Relaxed structures: Cmc21 BaZnF4(110) on Pmc21 ScAlN2(100) [wurtzite (11-20)]

2 cells of BaZnF4(110) on 3 of ScAlN2(100), with [001] along [010]; the film is strained by +2.6% and −0.9% in the plane and −0.8% along its normal. The learned potential PET-MAD placed the film on the substrate, for up to three pairs of terminations. DFT then relaxed up to 6 Å on each side of the interface, with the rest of the substrate held and the rest of the film rigid, and the same atoms of each slab alone.

The strained slab of Cmc21 BaZnF4(110) alone (20 Ba, 80 F and 20 Zn atoms), relaxed in r2SCAN+rVV10:
120
Lattice="0 5.9155 0 -14.8017 0 0 0 0 33.6" pbc="T T F"
F -12.37 5.66 7.256
F -4.97 5.66 7.257
Ba -13.129 3.17 7.524
Ba -5.728 3.17 7.524
F -7.738 1.675 7.895
F -0.337 1.675 7.895
F -8.027 4.327 8.056
F -0.626 4.327 8.056
Zn -9.148 2.827 8.564
Zn -1.747 2.827 8.564
F -10.796 3.847 8.713
F -3.396 3.847 8.713
F -10.129 1.105 8.751
F -2.728 1.105 8.751
Zn -11.645 5.834 9.074
Zn -4.244 5.834 9.074
F -12.802 1.516 9.482
F -5.402 1.516 9.482
F -13.106 4.572 9.687
F -5.705 4.572 9.687
Ba -7.871 0.092 10.123
Ba -0.47 0.092 10.123
F -8.795 2.792 10.532
F -1.395 2.792 10.532
F -10.829 5.66 11.039
F -3.429 5.66 11.039
Ba -11.765 3.042 11.376
Ba -4.364 3.042 11.376
F -13.913 1.621 11.977
F -6.512 1.621 11.977
F -14.342 4.438 12.101
F -6.942 4.438 12.101
Zn -8.006 2.822 12.44
Zn -0.605 2.822 12.44
F -8.86 0.923 12.677
F -1.459 0.923 12.677
F -9.585 3.906 12.905
F -2.184 3.906 12.905
Zn -10.453 5.784 13.144
Zn -3.052 5.784 13.144
F -11.553 1.477 13.473
F -4.152 1.477 13.473
F -11.95 4.589 13.598
F -4.55 4.589 13.598
Ba -14.079 0.081 14.217
Ba -6.678 0.081 14.217
F -7.608 2.736 14.495
F -0.207 2.736 14.495
F -9.679 5.713 15.101
F -2.278 5.713 15.101
Ba -10.61 3.04 15.375
Ba -3.209 3.04 15.375
F -12.728 1.595 15.999
F -5.327 1.595 15.999
F -13.136 4.401 16.11
F -5.735 4.401 16.11
Zn -14.229 2.822 16.451
Zn -6.828 2.822 16.451
F -7.682 0.923 16.687
F -0.281 0.923 16.687
F -8.407 3.906 16.916
F -1.006 3.906 16.916
Zn -9.275 5.784 17.154
Zn -1.874 5.784 17.154
F -10.375 1.477 17.484
F -2.974 1.477 17.484
F -10.772 4.589 17.609
F -3.372 4.589 17.609
Ba -12.901 0.081 18.228
Ba -5.5 0.081 18.228
F -13.831 2.736 18.506
F -6.43 2.736 18.506
F -8.501 5.713 19.111
F -1.1 5.713 19.111
Ba -9.432 3.04 19.385
Ba -2.031 3.04 19.385
F -11.55 1.595 20.009
F -4.149 1.595 20.009
F -11.958 4.401 20.12
F -4.557 4.401 20.12
Zn -13.05 2.822 20.462
Zn -5.65 2.822 20.462
F -13.905 0.923 20.698
F -6.504 0.923 20.698
F -14.63 3.906 20.926
F -7.229 3.906 20.926
Zn -8.097 5.784 21.165
Zn -0.696 5.784 21.165
F -9.14 1.495 21.502
F -1.739 1.495 21.502
F -9.591 4.581 21.624
F -2.19 4.581 21.624
Ba -11.747 0.068 22.232
Ba -4.346 0.068 22.232
F -12.69 2.688 22.573
F -5.29 2.688 22.573
F -14.7 5.748 23.085
F -7.3 5.748 23.085
Ba -8.234 3.048 23.496
Ba -0.833 3.048 23.496
F -10.406 1.607 23.919
F -3.005 1.607 23.919
F -10.704 4.467 24.128
F -3.303 4.467 24.128
Zn -11.86 2.868 24.547
Zn -4.459 2.868 24.547
F -12.705 0.877 24.917
F -5.304 0.877 24.917
F -13.374 4.059 24.855
F -5.973 4.059 24.855
Zn -14.359 5.78 25.052
Zn -6.958 5.78 25.052
F -8.075 1.366 25.556
F -0.674 1.366 25.556
F -8.362 4.621 25.732
F -0.961 4.621 25.732
Ba -10.37 0.205 26.099
Ba -2.97 0.205 26.099
F -11.133 2.708 26.362
F -3.732 2.708 26.362
